Relaxed structures from a DFT study of interstitial H in amorphous In-Ga-Zn oxide (In:Ga:Zn = 2:1:1)

They can include metastable forms and reference structures, such as a clean host or a free molecule. Learned potentials proposed many of the starting structures, and made any amorphous part.

A periodic cell (Ga18HIn36O99Zn18, charge -1), relaxed in r2SCAN:
172
Lattice="13.0742 0 0 0 13.0742 0 0 0 13.0742" pbc="T T T"
H 0.091 4.063 0.028
Zn 1.356 5.071 0.092
Zn 12.954 10.512 0.101
O 8.458 6.048 0.152
In 3.28 9.527 0.228
O 1.076 1.818 0.369
Zn 7.632 4.378 0.544
O 9.294 9.83 0.529
O 3.341 0.217 0.608
In 6.173 1.813 0.564
O 10.968 1.788 0.657
O 8.156 2.458 0.701
O 0.132 6.632 0.692
Zn 2.869 2.372 0.822
O 5.869 7.355 0.789
Ga 10.655 8.67 0.801
O 2.986 7.559 0.941
O 12.726 12.355 0.926
Zn 1.514 12.78 0.953
O 2.793 4.454 1.247
In 4.357 5.95 1.26
In 12.657 2.855 1.527
O 12.193 9.403 1.538
O 6.863 11.038 1.546
O 6.039 4.449 1.683
O 10.167 12.468 1.657
O 11.291 4.487 1.913
Ga 11.835 6.206 1.894
Zn 8.487 6.893 1.919
Zn 1.386 7.45 1.966
In 5.854 9.137 1.952
O 4.068 10.329 2.009
Zn 8.756 11.112 1.97
In 9.347 1.29 2.062
O 10.406 7.361 2.098
O 5.508 1.258 2.369
In 3.787 0.086 2.745
O 2.594 1.899 2.803
O 7.548 8.329 2.815
O 2.01 12.111 2.837
In 11.876 12.437 2.862
O 12.61 1.342 3.244
O 1.552 8.915 3.153
O 0.718 3.814 3.277
In 2.864 3.928 3.325
Zn 9.992 4.338 3.332
O 8.339 5.381 3.289
O 8.095 0.192 3.388
O 12.924 6.682 3.378
Ga 6.226 4.761 3.487
O 4.268 5.449 3.468
Ga 3.215 9.584 3.494
In 12.588 8.981 3.634
O 9.772 2.478 3.673
O 4.656 8.443 3.742
O 9.288 10.54 3.749
O 12.832 11.103 4.053
In 6.534 1.279 4.207
Ga 1.161 1.909 4.294
Ga 8.129 9.238 4.264
Ga 12.993 5.05 4.437
O 6.376 3.303 4.638
O 4.735 0.143 4.687
Ga 1.508 11.767 4.652
O 11.218 4.773 4.862
O 6.369 6.038 4.891
In 11.179 1.781 5
Ga 8.191 6.195 4.973
O 3.095 10.712 4.968
O 10.827 12.778 4.998
In 8.776 12.1 5.079
O 2.74 2.904 5.188
In 4.454 6.941 5.158
O 1.768 0.427 5.288
O 8.818 7.867 5.281
O 6.979 10.265 5.377
O 11.718 9.057 5.507
O 12.976 2.591 5.615
Zn 5.654 11.8 5.583
O 1.158 5.309 5.748
Zn 3.569 1.207 5.935
O 2.636 7.927 5.879
O 7.164 0.117 5.996
In 11.757 11.132 6.107
Zn 2.76 4.345 6.445
O 8.43 5.027 6.37
O 0.736 11.205 6.408
In 6.272 4.063 6.632
O 4.379 5.348 6.635
O 9.6 10.712 6.631
In 10.421 4.47 6.749
Zn 1.324 6.953 6.711
O 10.191 2.327 6.794
In 10.133 8.542 6.804
In 3.353 9.643 6.772
O 4.994 2.303 7.088
O 5.049 8.139 7.071
In 6.619 9.479 7.324
O 5.081 11.035 7.269
O 10.459 6.493 7.463
Zn 6.522 1.04 7.614
In 0.26 2.866 7.61
O 3.251 0.279 7.874
In 1.384 12.366 7.947
O 8.282 8.252 8.035
O 7.632 2.678 8.058
O 2.168 3.575 8.179
O 11.865 4.203 8.238
Zn 8.447 6.216 8.201
O 0.201 0.973 8.25
Ga 9.288 1.826 8.321
O 6.614 5.352 8.324
O 0.514 6.586 8.339
In 4.926 6.505 8.442
Zn 9.437 11.547 8.388
O 11.364 11.829 8.389
O 11.476 8.707 8.475
O 2.765 10.613 8.477
O 8.561 0.139 8.744
Ga 11.823 6.893 8.652
Ga 4.316 11.984 8.741
In 3.75 2.181 8.873
O 5.622 0.261 9.215
O 3.138 6.226 9.36
O 6.559 9.832 9.412
In 1.389 5.109 9.555
In 11.941 0.314 9.658
O 10.547 2.111 9.697
O 8.987 5.089 9.707
In 7.245 3.854 9.831
Ga 8.182 9.004 9.793
In 11.935 10.218 9.834
O 0.534 11.673 9.762
O 5.028 3.513 9.883
O 9.548 10.253 9.922
Ga 11.491 3.929 10.087
O 0.252 3.517 10.326
O 11.708 6.063 10.315
O 5.319 7.366 10.45
In 7.291 0.136 10.514
O 2.697 1.581 10.622
In 1.986 10.392 10.564
O 3.881 11.623 10.559
Zn 5.158 9.404 10.707
O 0.323 9.015 10.774
O 7.765 2.105 10.976
O 8.264 7.673 11.006
Ga 3.379 6.914 11.075
O 3.23 8.771 11.231
O 12.474 0.886 11.495
Zn 0.947 2.067 11.485
O 1.572 6.113 11.47
In 9.753 6.106 11.465
O 7.559 11.396 11.522
Ga 4.862 4.032 11.62
In 3.89 0.311 11.711
O 10.55 4.068 11.692
In 12.886 7.284 11.724
O 6.655 4.634 11.798
O 11.611 11.045 11.82
O 9.827 0.088 11.921
In 9.651 2.216 11.925
In 9.544 11.031 11.938
In 6.65 6.805 12.022
O 4.139 5.606 12.189
O 10.935 7.695 12.332
O 5.924 0.109 12.388
O 5.274 9.951 12.586
O 4.5 2.587 12.696
O 1.75 10.808 12.719
Ga 11.494 0.109 12.868
Ga 6.348 11.394 12.916

A periodic cell (Ga18HIn36O99Zn18, charge -1), relaxed in HSE06:
172
Lattice="13.0742 0 0 0 13.0742 0 0 0 13.0742" pbc="T T T"
H 0.077 4.092 0.042
Zn 1.361 5.104 0.091
Zn 12.987 10.554 0.116
O 8.45 6.03 0.154
In 3.308 9.494 0.191
O 1.066 1.88 0.411
In 6.164 1.731 0.543
Zn 7.598 4.362 0.55
O 9.338 9.875 0.499
O 3.305 0.239 0.625
O 10.967 1.845 0.671
O 8.123 2.427 0.698
O 0.135 6.668 0.671
Zn 2.89 2.424 0.834
O 5.844 7.379 0.755
Ga 10.678 8.695 0.765
O 2.994 7.553 0.939
O 12.717 12.374 0.94
Zn 1.451 12.992 1.095
O 2.779 4.489 1.277
In 4.359 5.956 1.258
O 12.203 9.414 1.539
O 6.865 11.02 1.517
In 12.647 2.916 1.558
O 6.038 4.521 1.712
O 10.156 12.518 1.7
O 11.301 4.535 1.926
Ga 11.834 6.251 1.867
Zn 8.501 6.888 1.928
Zn 1.384 7.487 1.943
Zn 8.765 11.109 1.949
In 5.855 9.128 1.955
O 4.067 10.279 1.983
In 9.338 1.328 2.078
O 10.405 7.393 2.061
O 5.521 1.235 2.367
In 3.784 0.127 2.764
O 2.602 1.929 2.807
O 7.544 8.339 2.813
O 2.023 12.152 2.853
In 11.854 12.463 2.884
O 12.627 1.346 3.249
O 1.549 8.914 3.169
O 0.698 3.82 3.294
In 2.829 3.961 3.344
O 8.365 5.4 3.312
O 8.103 0.257 3.42
Zn 10.02 4.372 3.361
O 12.904 6.71 3.362
Ga 6.188 4.775 3.513
O 4.25 5.452 3.488
Ga 3.216 9.578 3.487
In 12.591 9.006 3.618
O 9.837 2.501 3.66
O 4.657 8.447 3.761
O 9.232 10.567 3.752
O 12.83 11.124 4.036
In 6.518 1.289 4.215
Ga 1.161 1.92 4.315
Ga 8.108 9.242 4.274
Ga 12.994 5.097 4.421
O 4.742 0.147 4.695
O 6.366 3.308 4.651
Ga 1.502 11.781 4.657
O 11.244 4.786 4.894
O 6.363 6.05 4.894
In 11.186 1.786 5.016
Ga 8.183 6.198 4.984
O 3.068 10.703 4.96
O 10.826 12.792 5
In 8.781 12.125 5.073
O 2.734 2.91 5.183
In 4.447 6.942 5.165
O 1.782 0.436 5.281
O 8.813 7.872 5.278
O 6.966 10.239 5.408
O 11.699 9.075 5.473
Zn 5.672 11.8 5.599
O 12.978 2.559 5.652
O 1.223 5.349 5.661
Zn 3.561 1.21 5.944
O 2.658 7.934 5.902
O 7.165 0.112 5.991
In 11.743 11.131 6.087
O 8.43 5.029 6.377
O 0.697 11.258 6.401
Zn 2.75 4.334 6.457
In 6.251 4.056 6.64
O 4.376 5.344 6.63
O 9.622 10.728 6.617
Zn 1.325 6.952 6.69
O 10.177 2.33 6.793
In 10.418 4.468 6.755
In 10.132 8.535 6.784
In 3.371 9.646 6.757
O 4.983 2.306 7.107
O 5.051 8.127 7.094
In 6.61 9.46 7.339
O 5.072 11.022 7.272
O 10.457 6.483 7.459
Zn 6.526 1.047 7.608
In 0.242 2.827 7.644
O 3.224 0.283 7.893
O 8.282 8.244 8.028
In 1.368 12.349 7.968
O 7.641 2.667 8.078
O 2.147 3.554 8.181
O 11.846 4.161 8.243
Zn 8.435 6.201 8.2
O 0.208 0.958 8.313
Ga 9.297 1.813 8.329
O 6.594 5.321 8.318
O 0.491 6.527 8.292
In 4.923 6.486 8.435
O 11.465 8.695 8.436
O 2.751 10.601 8.443
Zn 9.45 11.54 8.392
O 11.367 11.827 8.428
Ga 11.819 6.891 8.644
O 8.561 0.132 8.745
Ga 4.289 11.979 8.728
In 3.744 2.171 8.894
O 5.614 0.236 9.181
O 3.145 6.182 9.354
O 6.575 9.814 9.416
In 1.381 5.108 9.543
In 11.946 0.282 9.706
O 10.558 2.082 9.708
O 8.948 5.096 9.728
In 7.237 3.842 9.835
Ga 8.197 8.983 9.787
In 11.96 10.18 9.8
O 0.545 11.628 9.76
O 5.037 3.472 9.908
O 9.539 10.241 9.912
Ga 11.498 3.926 10.093
O 0.254 3.532 10.336
O 11.694 6.056 10.302
O 5.339 7.306 10.442
In 7.249 0.134 10.475
In 1.981 10.316 10.527
O 3.832 11.618 10.527
O 0.359 8.901 10.599
O 2.732 1.597 10.666
Zn 5.171 9.337 10.685
O 7.764 2.076 10.976
O 8.268 7.669 11.016
Ga 3.384 6.874 11.063
O 3.26 8.726 11.194
O 1.563 6.106 11.449
O 12.556 0.848 11.513
Zn 0.968 2.086 11.492
In 9.745 6.095 11.472
O 7.621 11.472 11.542
Ga 4.871 4.016 11.635
In 3.816 0.227 11.736
O 10.527 4.05 11.673
In 12.884 7.285 11.694
O 6.653 4.628 11.796
O 11.644 10.885 11.783
O 9.947 0.09 11.919
In 9.638 2.203 11.905
In 9.602 11.054 11.903
In 6.666 6.79 12.024
O 4.117 5.577 12.193
O 10.947 7.662 12.332
O 5.865 0.072 12.36
O 5.278 9.958 12.536
O 1.756 10.683 12.649
O 4.528 2.618 12.758
Ga 11.54 0.215 12.918
Ga 6.367 11.373 12.886

A periodic cell (Ga18HIn36O99Zn18, charge -1), relaxed in r2SCAN:
172
Lattice="13.0742 0 0 0 13.0742 0 0 0 13.0742" pbc="T T T"
Zn 1.488 5 0.017
O 0.932 3.069 0.12
O 8.464 6.057 0.165
In 3.339 9.356 0.21
O 9.252 9.874 0.468
O 11.007 1.742 0.642
Zn 7.687 4.37 0.562
O 0.14 6.407 0.581
O 2.998 0.455 0.674
In 6.123 1.919 0.662
O 8.165 2.434 0.718
O 5.84 7.36 0.809
Ga 10.603 8.725 0.772
Zn 2.7 2.509 0.899
O 2.93 7.452 0.932
O 12.821 12.361 0.929
Zn 1.664 12.182 1.074
In 4.385 5.91 1.306
O 2.787 4.549 1.419
O 12.177 9.416 1.475
In 12.493 2.874 1.632
O 6.839 11.034 1.577
O 10.157 12.444 1.631
O 6.095 4.377 1.701
Ga 11.713 6.26 1.68
O 11.163 4.543 1.762
Zn 8.443 6.897 1.934
Zn 1.358 7.33 1.992
In 5.84 9.136 2.013
O 4.038 10.249 1.96
Zn 8.733 11.107 1.97
In 9.355 1.271 2.065
O 10.327 7.421 2.056
O 5.446 1.279 2.433
O 7.53 8.329 2.847
In 11.882 12.409 2.818
In 3.653 0.31 2.861
O 2.436 2.042 2.853
O 2.159 11.967 2.936
O 1.547 8.878 3.127
O 12.612 1.285 3.25
O 0.505 3.817 3.19
O 12.774 6.809 3.162
Zn 10.003 4.392 3.32
O 8.341 5.402 3.309
O 8.106 0.243 3.421
In 2.656 4.172 3.513
Ga 6.223 4.732 3.524
O 4.364 5.428 3.496
Ga 3.185 9.605 3.5
O 9.938 2.512 3.586
In 12.58 9.008 3.585
O 9.269 10.546 3.747
O 4.64 8.464 3.777
O 12.866 11.114 4.041
Ga 12.952 5.225 4.219
In 6.507 1.267 4.253
Ga 1.12 1.916 4.332
Ga 8.118 9.246 4.287
O 4.701 0.166 4.746
O 6.454 3.289 4.675
Ga 1.52 11.733 4.739
O 11.243 4.941 4.816
O 1.569 5.631 4.818
In 11.188 1.731 5.022
O 6.385 6.016 4.953
Ga 8.195 6.214 4.994
O 10.804 12.749 4.98
O 3.07 10.638 5.059
In 8.75 12.089 5.095
In 4.449 6.912 5.157
O 1.805 0.421 5.253
O 2.692 2.929 5.266
O 8.803 7.891 5.314
O 6.989 10.298 5.399
O 11.677 9.096 5.455
O 12.958 2.573 5.64
Zn 5.596 11.795 5.625
O 7.147 0.091 6.012
Zn 3.558 1.24 6.01
O 2.705 7.831 6.023
In 11.738 11.142 6.09
O 8.479 5.043 6.381
Zn 1.422 6.579 6.545
O 0.689 11.259 6.458
Zn 2.835 4.242 6.647
O 10.129 2.337 6.741
In 6.314 4.059 6.66
In 10.467 4.489 6.683
O 4.418 5.305 6.668
O 9.609 10.744 6.678
In 10.148 8.574 6.81
In 3.374 9.564 6.853
H 1.149 4.741 6.952
O 5.028 2.284 7.102
O 5.128 8.141 7.097
O 5.097 11.028 7.331
O 10.501 6.538 7.438
In 6.663 9.504 7.354
Zn 6.556 1.034 7.623
In 0.367 2.929 7.633
O 3.244 0.249 7.896
In 1.36 12.396 8.006
O 7.632 2.703 8.079
O 8.326 8.27 8.065
O 11.836 4.209 8.179
Zn 8.516 6.217 8.2
O 0.193 1.022 8.271
Ga 9.289 1.854 8.306
O 6.677 5.372 8.348
O 0.572 6.686 8.259
O 2.348 3.405 8.398
In 4.984 6.51 8.432
Zn 9.434 11.605 8.431
O 11.512 8.774 8.491
O 2.776 10.597 8.522
O 11.346 11.915 8.482
Ga 11.883 6.954 8.597
O 8.505 0.182 8.75
Ga 4.29 11.971 8.784
In 3.885 2.077 8.976
O 5.575 0.31 9.24
O 3.194 6.237 9.331
In 1.44 5.135 9.436
O 6.604 9.841 9.455
In 11.931 0.423 9.713
O 10.54 2.16 9.687
O 9.058 5.075 9.712
Ga 8.229 9.006 9.818
O 0.557 11.655 9.806
O 5.123 3.475 9.938
In 7.281 3.886 9.859
In 11.933 10.284 9.857
Ga 11.442 4.013 10.016
O 9.556 10.29 9.971
O 0.209 3.613 10.211
O 11.705 6.125 10.26
In 7.228 0.226 10.543
O 5.345 7.335 10.492
In 2.022 10.393 10.59
O 3.84 11.679 10.617
O 2.712 1.587 10.692
Zn 5.204 9.358 10.712
O 7.792 2.147 11.016
O 8.291 7.669 11.025
O 0.252 9.137 11.048
Ga 3.408 6.864 11.061
O 3.233 8.732 11.205
Zn 0.99 2.241 11.367
O 1.587 6.071 11.395
O 12.665 0.923 11.53
In 9.77 6.118 11.474
O 7.549 11.543 11.586
Ga 4.885 4.014 11.653
O 10.61 4.1 11.702
In 12.911 7.232 11.694
O 9.972 0.163 11.802
O 6.671 4.649 11.838
O 11.611 11.18 11.844
In 3.804 0.328 11.856
In 9.69 2.253 11.938
In 9.533 11.15 11.941
In 6.679 6.809 12.062
O 4.094 5.556 12.218
O 10.973 7.628 12.401
O 5.821 0.147 12.518
O 5.295 9.949 12.561
Ga 11.622 0.075 12.805
O 4.442 2.63 12.776
O 1.821 10.723 12.796
Zn 12.952 10.388 13.028
Ga 6.31 11.425 12.957

A periodic cell (Ga18HIn36O99Zn18, charge -1), relaxed in HSE06:
172
Lattice="13.0742 0 0 0 13.0742 0 0 0 13.0742" pbc="T T T"
Zn 1.502 5.014 0.01
O 0.945 3.081 0.136
O 8.451 6.047 0.174
In 3.368 9.35 0.177
O 9.316 9.899 0.451
In 6.129 1.808 0.636
O 11.017 1.76 0.646
Zn 7.633 4.362 0.575
O 0.142 6.423 0.573
O 2.999 0.45 0.668
O 8.129 2.419 0.733
Ga 10.631 8.711 0.746
O 5.799 7.399 0.772
Zn 2.727 2.528 0.903
O 2.935 7.464 0.899
O 12.824 12.349 0.92
Zn 1.681 12.162 1.064
In 4.378 5.928 1.305
O 2.772 4.591 1.45
O 12.215 9.373 1.452
O 6.855 11.002 1.535
In 12.517 2.878 1.643
O 6.083 4.505 1.743
Ga 11.745 6.257 1.698
O 10.16 12.469 1.67
O 11.208 4.541 1.79
Zn 1.359 7.36 1.947
O 4.055 10.207 1.938
Zn 8.476 6.879 1.958
O 10.357 7.418 2.033
In 5.851 9.123 2.026
Zn 8.753 11.091 1.953
In 9.36 1.286 2.065
O 5.44 1.275 2.43
O 2.453 2.066 2.843
O 7.544 8.333 2.847
In 11.899 12.442 2.806
In 3.637 0.334 2.883
O 2.196 11.945 2.918
O 1.558 8.863 3.133
O 12.632 1.297 3.225
O 0.518 3.808 3.236
O 12.798 6.789 3.183
Zn 10.034 4.391 3.342
O 8.395 5.416 3.342
O 8.101 0.288 3.426
In 2.65 4.184 3.526
O 4.321 5.456 3.529
Ga 3.192 9.608 3.487
O 9.966 2.507 3.579
Ga 6.172 4.762 3.559
In 12.601 9.003 3.562
O 4.651 8.481 3.797
O 9.228 10.562 3.755
O 12.869 11.117 4.003
In 6.499 1.287 4.246
Ga 1.123 1.93 4.324
Ga 12.957 5.218 4.256
Ga 8.108 9.245 4.302
O 4.721 0.174 4.745
O 6.426 3.305 4.688
Ga 1.524 11.739 4.716
O 11.262 4.908 4.857
O 1.544 5.59 4.936
O 6.384 6.051 4.939
In 11.179 1.734 5.03
Ga 8.195 6.218 5.006
O 3.046 10.629 5.049
O 10.807 12.761 4.955
In 8.76 12.118 5.073
O 1.853 0.424 5.178
In 4.444 6.927 5.168
O 2.688 2.931 5.256
O 8.81 7.897 5.32
O 11.684 9.09 5.42
O 6.991 10.278 5.432
Zn 5.631 11.808 5.637
O 12.958 2.486 5.662
O 7.164 0.098 5.998
Zn 3.559 1.242 6.009
O 2.719 7.86 6.019
In 11.735 11.132 6.014
O 8.466 5.058 6.402
O 0.65 11.338 6.431
Zn 2.807 4.245 6.637
Zn 1.386 6.677 6.552
O 10.108 2.338 6.736
In 6.285 4.047 6.678
In 10.443 4.49 6.704
O 4.402 5.313 6.659
O 9.659 10.761 6.657
In 10.16 8.576 6.802
In 3.393 9.583 6.837
H 1.048 4.666 7.017
O 5.029 2.282 7.117
O 5.119 8.138 7.122
O 5.091 11.026 7.327
O 10.499 6.543 7.436
In 6.65 9.489 7.365
Zn 6.564 1.037 7.62
In 0.353 2.933 7.637
O 3.22 0.258 7.901
In 1.34 12.397 8.017
O 7.635 2.703 8.1
O 8.328 8.274 8.061
O 11.783 4.169 8.2
Zn 8.485 6.217 8.202
O 0.219 1.044 8.322
Ga 9.289 1.851 8.31
O 6.638 5.346 8.346
O 0.548 6.667 8.252
O 2.366 3.407 8.401
In 4.965 6.496 8.429
Zn 9.457 11.606 8.425
O 11.515 8.777 8.479
O 2.763 10.592 8.491
O 11.349 11.937 8.545
Ga 11.865 6.955 8.604
O 8.503 0.179 8.74
Ga 4.266 11.977 8.767
In 3.88 2.082 8.985
O 5.572 0.291 9.222
O 3.184 6.233 9.325
In 1.441 5.126 9.414
O 6.608 9.825 9.448
In 11.932 0.442 9.73
O 10.531 2.141 9.699
O 8.992 5.111 9.743
Ga 8.233 8.999 9.815
In 11.947 10.284 9.846
O 0.577 11.625 9.796
In 7.265 3.878 9.873
O 5.135 3.436 9.975
Ga 11.454 4.014 10.035
O 9.549 10.283 9.963
O 0.214 3.629 10.218
O 11.687 6.119 10.256
In 7.216 0.225 10.509
O 5.342 7.293 10.498
In 2.022 10.362 10.568
O 3.792 11.689 10.586
O 2.75 1.619 10.728
Zn 5.205 9.306 10.684
O 7.792 2.128 11.025
O 8.279 7.686 11.045
O 0.254 9.111 11.018
Ga 3.396 6.843 11.059
O 3.234 8.713 11.178
Zn 1.001 2.254 11.373
O 1.567 6.068 11.372
O 12.694 0.916 11.533
In 9.747 6.115 11.483
O 7.585 11.587 11.586
Ga 4.884 4.002 11.678
O 10.578 4.091 11.686
In 12.901 7.222 11.678
O 10.005 0.165 11.833
O 6.656 4.657 11.848
O 11.624 11.163 11.817
In 3.764 0.281 11.852
In 9.686 2.241 11.931
In 9.559 11.158 11.915
In 6.684 6.807 12.07
O 4.051 5.527 12.22
O 10.97 7.613 12.377
O 5.784 0.106 12.486
O 5.282 9.966 12.501
Ga 11.645 0.103 12.815
O 4.48 2.653 12.842
O 1.837 10.701 12.78
Ga 6.324 11.398 12.922
Zn 12.96 10.391 13.009

A periodic cell (Ga18HIn36O99Zn18, charge -1), relaxed in r2SCAN:
172
Lattice="13.0742 0 0 0 13.0742 0 0 0 13.0742" pbc="T T T"
Zn 1.453 5.044 0.104
O 8.486 6.042 0.133
Zn 12.934 10.449 0.123
O 0.922 3.102 0.179
In 3.339 9.333 0.206
Zn 7.883 4.258 0.364
O 8.295 2.265 0.543
O 9.29 9.882 0.55
O 2.992 0.461 0.614
O 11.089 1.793 0.68
In 6.164 1.953 0.69
O 0.18 6.447 0.706
O 5.865 7.375 0.714
Zn 2.727 2.506 0.848
Ga 10.632 8.709 0.818
O 12.878 12.341 1.018
O 2.904 7.497 1.058
Zn 1.743 12.151 1.059
In 4.386 5.989 1.222
O 2.867 4.54 1.342
O 6.416 3.961 1.569
O 12.197 9.392 1.583
O 6.852 11.022 1.557
O 10.257 12.45 1.597
In 12.567 2.928 1.739
O 11.252 4.556 1.877
Ga 11.844 6.271 1.879
Zn 8.49 6.883 1.899
In 5.882 9.144 1.939
O 4.049 10.234 1.944
In 9.379 1.244 2.04
Zn 8.741 11.176 2.017
O 10.386 7.384 2.102
O 5.502 1.136 2.4
Zn 1.642 7.159 2.466
O 2.484 2.088 2.811
O 7.495 8.243 2.848
In 3.659 0.341 2.854
In 11.899 12.47 2.911
O 2.256 11.881 2.957
O 4.794 5.258 3.18
O 8.148 0.094 3.313
O 12.644 1.378 3.296
Zn 9.992 4.328 3.331
O 8.33 5.363 3.285
O 0.639 3.917 3.4
In 2.879 4.194 3.419
Ga 6.508 4.513 3.357
O 12.848 6.761 3.426
Ga 3.24 9.707 3.526
O 9.881 2.452 3.612
O 1.596 8.817 3.612
In 12.55 9.056 3.645
O 4.676 8.505 3.764
O 9.227 10.5 3.773
O 2.583 6.255 4.029
O 12.927 11.156 4.068
In 6.567 1.123 4.23
Ga 8.031 9.221 4.288
Ga 1.156 2.076 4.367
Ga 12.911 5.159 4.536
O 6.543 3.165 4.618
O 4.697 0.167 4.752
Ga 1.568 11.796 4.765
O 11.144 4.799 4.868
In 4.579 6.764 4.853
O 6.434 5.846 5.04
Ga 8.216 6.182 5.003
O 10.834 12.753 4.98
In 11.172 1.757 5.066
In 8.723 12.044 5.127
O 1.856 0.509 5.178
O 2.682 3.075 5.22
O 3.214 10.685 5.159
O 8.826 7.861 5.253
Zn 1.716 7.356 5.427
O 6.872 10.261 5.363
O 11.691 9.144 5.519
Zn 5.104 11.523 5.522
O 12.957 2.596 5.732
O 7.344 0.261 6.001
Zn 3.575 1.328 5.971
O 0.857 5.632 6.001
In 11.753 11.18 6.181
O 8.475 5.002 6.383
In 6.295 4.067 6.544
Zn 2.551 4.55 6.474
O 4.262 5.424 6.522
O 0.752 11.29 6.462
O 9.603 10.741 6.682
In 10.413 4.458 6.773
In 10.094 8.575 6.797
O 10.221 2.3 6.851
In 2.783 9.252 6.856
O 4.856 8.221 7.044
O 4.995 2.34 7.058
H 0.539 6.171 7.351
In 6.45 9.552 7.36
O 5.333 11.336 7.409
O 10.442 6.528 7.451
Zn 6.505 1.001 7.572
In 0.187 2.805 7.771
O 3.199 0.332 7.891
O 7.635 2.674 8.038
O 8.212 8.283 7.999
In 1.388 12.366 8.084
O 2.122 3.593 8.158
O 11.83 4.251 8.24
O 6.585 5.367 8.248
Zn 8.423 6.242 8.173
O 0.474 6.535 8.299
In 4.888 6.524 8.3
O 0.142 0.919 8.398
Ga 9.267 1.798 8.351
O 11.45 8.716 8.478
O 2.825 10.588 8.462
Zn 9.437 11.559 8.455
O 11.372 11.818 8.485
Ga 11.781 6.913 8.661
O 8.534 0.13 8.808
Ga 4.297 12.045 8.76
In 3.786 2.221 8.864
O 5.519 0.442 9.266
O 3.153 6.193 9.319
O 6.57 9.856 9.479
In 1.405 5.107 9.552
O 10.584 2.118 9.716
O 9.011 5.113 9.677
In 7.25 3.877 9.762
Ga 8.19 8.999 9.764
O 0.547 11.593 9.84
In 11.906 0.267 9.87
O 5.05 3.556 9.868
In 11.968 10.153 9.863
O 9.53 10.252 9.973
Ga 11.416 3.991 10.068
O 0.179 3.557 10.245
O 11.711 6.105 10.335
O 5.347 7.313 10.398
In 7.174 0.224 10.517
O 2.71 1.761 10.637
In 2.046 10.35 10.568
O 3.756 11.773 10.577
O 0.408 8.917 10.729
Zn 5.222 9.323 10.727
O 7.84 2.135 10.895
Ga 3.445 6.853 11.011
O 8.287 7.672 10.992
O 3.281 8.711 11.225
Zn 0.982 2.237 11.433
O 1.613 6.057 11.465
In 9.783 6.15 11.456
O 12.837 0.786 11.62
Ga 4.899 3.998 11.619
O 10.24 0.083 11.728
O 10.534 4.081 11.71
O 7.638 11.629 11.658
In 3.827 0.452 11.773
O 6.705 4.604 11.759
In 12.944 7.26 11.802
O 11.647 10.852 11.85
In 9.705 2.167 11.872
In 6.68 6.75 11.971
In 9.596 11.088 11.958
O 4.194 5.595 12.184
O 10.987 7.69 12.394
O 5.819 0.178 12.483
O 5.285 10.001 12.55
O 4.46 2.607 12.726
O 1.774 10.642 12.811
Ga 11.713 0.179 12.957
Ga 6.319 11.472 12.95
